Relaxed structures: Pbam Ti9Se2(010) on Fm-3m Cu(110)

3 cells of Ti9Se2(010) on 8 of Cu(110), with [101] along [1-1-4]; the film is strained by +4.2% and −2.1% in the plane and −0.4% along its normal. The learned potential PET-MAD placed the film on the substrate, for up to three pairs of terminations. DFT then relaxed up to 6 Å on each side of the interface, with the rest of the substrate held and the rest of the film rigid, and the same atoms of each slab alone.

The interface (80 Cu, 12 Se and 54 Ti atoms), relaxed in r2SCAN+rVV10:
146
Lattice="2.5239 7.1388 0 -10.0957 0 0 0 0 40.32" pbc="T T F"
Cu -8.83 1.783 6.968
Cu -6.306 1.783 6.968
Cu -3.782 1.783 6.968
Cu -1.258 1.783 6.968
Cu -6.306 5.352 6.968
Cu -3.782 5.352 6.968
Cu -1.258 5.352 6.968
Cu 1.266 5.352 6.968
Cu -7.568 3.568 8.103
Cu -5.044 3.568 8.103
Cu -2.52 3.568 8.103
Cu 0.004 3.568 8.103
Cu -7.568 7.137 8.103
Cu -5.044 7.137 8.103
Cu -2.52 7.137 8.103
Cu 0.004 7.137 8.103
Cu -8.829 1.785 9.4
Cu -6.305 1.785 9.4
Cu -3.781 1.785 9.4
Cu -1.257 1.785 9.4
Cu -6.305 5.354 9.4
Cu -3.781 5.354 9.4
Cu -1.257 5.354 9.4
Cu 1.267 5.354 9.4
Cu -10.094 0 10.635
Cu -7.57 0 10.635
Cu -5.047 0 10.635
Cu -2.523 0 10.635
Cu -7.57 3.569 10.635
Cu -5.046 3.569 10.635
Cu -2.523 3.569 10.635
Cu 0.001 3.569 10.635
Cu -8.834 1.785 11.874
Cu -6.31 1.785 11.874
Cu -3.786 1.785 11.874
Cu -1.262 1.785 11.874
Cu -6.31 5.354 11.874
Cu -3.786 5.354 11.874
Cu -1.262 5.354 11.874
Cu 1.262 5.354 11.874
Cu -7.569 0.003 13.142
Cu -0.005 0.001 13.144
Cu -5.047 3.572 13.147
Cu -2.529 3.572 13.146
Cu -2.522 0.004 13.159
Cu -7.572 3.576 13.15
Cu 0.005 3.567 13.157
Cu -2.521 7.136 13.154
Cu -8.832 1.782 14.41
Cu -6.305 1.783 14.395
Cu -3.791 1.792 14.414
Cu -1.261 1.806 14.416
Cu -1.254 5.338 14.413
Cu -6.313 5.374 14.406
Cu -3.781 5.357 14.421
Cu 1.256 5.352 14.406
Cu -7.558 3.573 15.644
Cu -5.056 3.602 15.649
Cu -2.538 0.005 15.651
Cu -0.03 0.029 15.656
Cu 0.013 3.546 15.724
Cu -2.53 3.576 15.669
Cu -5.025 7.126 15.666
Cu -2.499 7.129 15.661
Cu -8.777 1.744 16.912
Cu -6.286 1.774 16.912
Cu 1.258 5.336 16.926
Cu -6.371 5.449 16.936
Cu -1.317 1.799 16.956
Cu -3.807 1.87 16.978
Cu -1.234 5.273 16.966
Cu -3.752 5.365 16.979
Cu -7.623 3.547 18.049
Cu -0.02 7.104 18.044
Cu -5.105 3.761 18.077
Cu -2.517 7.115 18.084
Cu 0.042 0.161 18.178
Cu -5.004 7.105 18.233
Cu 0.033 3.259 18.345
Cu -2.481 3.614 18.259
Ti -6.442 5.732 19.942
Ti -1.394 1.384 20.009
Se 0.968 5.795 20.01
Se -4.083 0.845 20.109
Se -6.612 3.159 20.134
Ti -8.602 1.355 20.308
Ti -3.966 3.406 20.29
Ti -3.568 6.086 20.37
Ti -1.198 4.058 20.5
Ti -8.54 3.927 21.681
Ti -5.929 1.433 21.817
Ti -0.809 6.323 21.838
Ti -5.574 4.362 22.33
Ti 2.088 6.777 22.252
Ti -2.954 1.986 22.375
Ti -0.291 2.133 22.603
Ti -5.356 6.87 22.577
Ti -2.874 4.544 22.68
Ti -7.883 2.105 23.736
Ti -0.326 4.475 23.768
Ti -2.86 6.878 23.813
Ti -4.96 2.514 24.129
Ti -7.526 4.888 24.108
Ti -2.414 0.145 24.151
Ti -9.802 0.355 25.025
Ti -2.23 2.735 25.025
Ti -4.754 5.114 25.025
Se -4.152 0.888 25.904
Se -6.676 3.268 25.904
Se 0.895 5.647 25.904
Ti -6.913 0.662 26.099
Ti 0.659 3.041 26.099
Ti -1.865 5.421 26.099
Ti -1.861 0.659 27.338
Ti -4.386 3.039 27.338
Ti -6.909 5.419 27.338
Se -9.199 0.888 27.534
Se -1.627 3.267 27.534
Se -4.151 5.647 27.534
Ti -4.756 0.359 28.412
Ti -7.279 2.738 28.412
Ti 0.292 5.118 28.412
Ti -7.505 0.128 29.297
Ti 0.066 2.508 29.297
Ti -2.457 4.887 29.297
Ti -2.825 2.14 29.66
Ti -5.349 4.519 29.66
Ti 2.223 6.899 29.66
Ti -5.447 2.084 30.659
Ti -7.971 4.463 30.659
Ti -0.4 6.843 30.659
Ti -8.124 1.939 31.24
Ti -0.553 4.319 31.24
Ti -3.076 6.698 31.24
Ti -0.946 1.524 31.692
Ti -3.47 3.904 31.692
Ti -5.994 6.283 31.692
Ti -3.71 1.366 32.662
Ti -6.234 3.746 32.662
Ti 1.338 6.125 32.662
Ti -6.586 1.051 33.265
Ti 0.986 3.43 33.265
Ti -1.538 5.81 33.265
Se -9.272 0.83 33.473
Se -1.701 3.209 33.473
Se -4.224 5.589 33.473

The strained slab of Pbam Ti9Se2(010) alone (12 Se and 54 Ti atoms), relaxed in r2SCAN+rVV10:
66
Lattice="2.5239 7.1388 0 -10.0957 0 0 0 0 26.88" pbc="T T F"
Se -4.226 0.815 6.576
Se -6.75 3.195 6.576
Se 0.822 5.574 6.576
Ti -1.547 1.009 6.84
Ti -4.071 3.389 6.84
Ti -6.595 5.769 6.84
Ti -8.787 1.307 7.512
Ti -1.215 3.687 7.513
Ti -3.739 6.066 7.513
Ti -5.994 1.529 8.427
Ti -8.518 3.909 8.427
Ti -0.946 6.288 8.427
Ti -3.01 1.976 8.858
Ti -5.534 4.355 8.858
Ti 2.038 6.735 8.859
Ti -0.31 2.138 9.55
Ti -2.834 4.518 9.55
Ti -5.358 6.897 9.55
Ti -7.823 2.187 10.473
Ti -0.251 4.567 10.473
Ti -2.775 6.946 10.473
Ti -2.386 0.181 10.812
Ti -4.91 2.561 10.812
Ti -7.434 4.94 10.812
Ti -9.745 0.397 11.746
Ti -2.173 2.777 11.746
Ti -4.697 5.156 11.746
Se -4.096 0.93 12.625
Se -6.62 3.31 12.625
Se 0.952 5.69 12.625
Ti -6.856 0.704 12.821
Ti 0.716 3.083 12.821
Ti -1.808 5.463 12.821
Ti -1.805 0.702 14.06
Ti -4.329 3.081 14.06
Ti -6.853 5.461 14.06
Se -9.142 0.93 14.255
Se -1.571 3.31 14.255
Se -4.095 5.689 14.255
Ti -4.699 0.401 15.133
Ti -7.223 2.781 15.133
Ti 0.349 5.16 15.133
Ti -7.449 0.17 16.019
Ti 0.123 2.55 16.019
Ti -2.401 4.929 16.019
Ti -2.768 2.182 16.382
Ti -5.292 4.561 16.382
Ti 2.28 6.941 16.382
Ti -5.391 2.126 17.38
Ti -7.915 4.506 17.38
Ti -0.343 6.885 17.38
Ti -8.068 1.981 17.961
Ti -0.496 4.361 17.961
Ti -3.02 6.74 17.961
Ti -0.89 1.566 18.413
Ti -3.414 3.946 18.413
Ti -5.937 6.325 18.413
Ti -3.654 1.408 19.384
Ti -6.178 3.788 19.384
Ti 1.394 6.167 19.384
Ti -6.53 1.093 19.986
Ti 1.042 3.473 19.986
Ti -1.482 5.852 19.986
Se -9.216 0.872 20.195
Se -1.644 3.251 20.195
Se -4.168 5.631 20.195
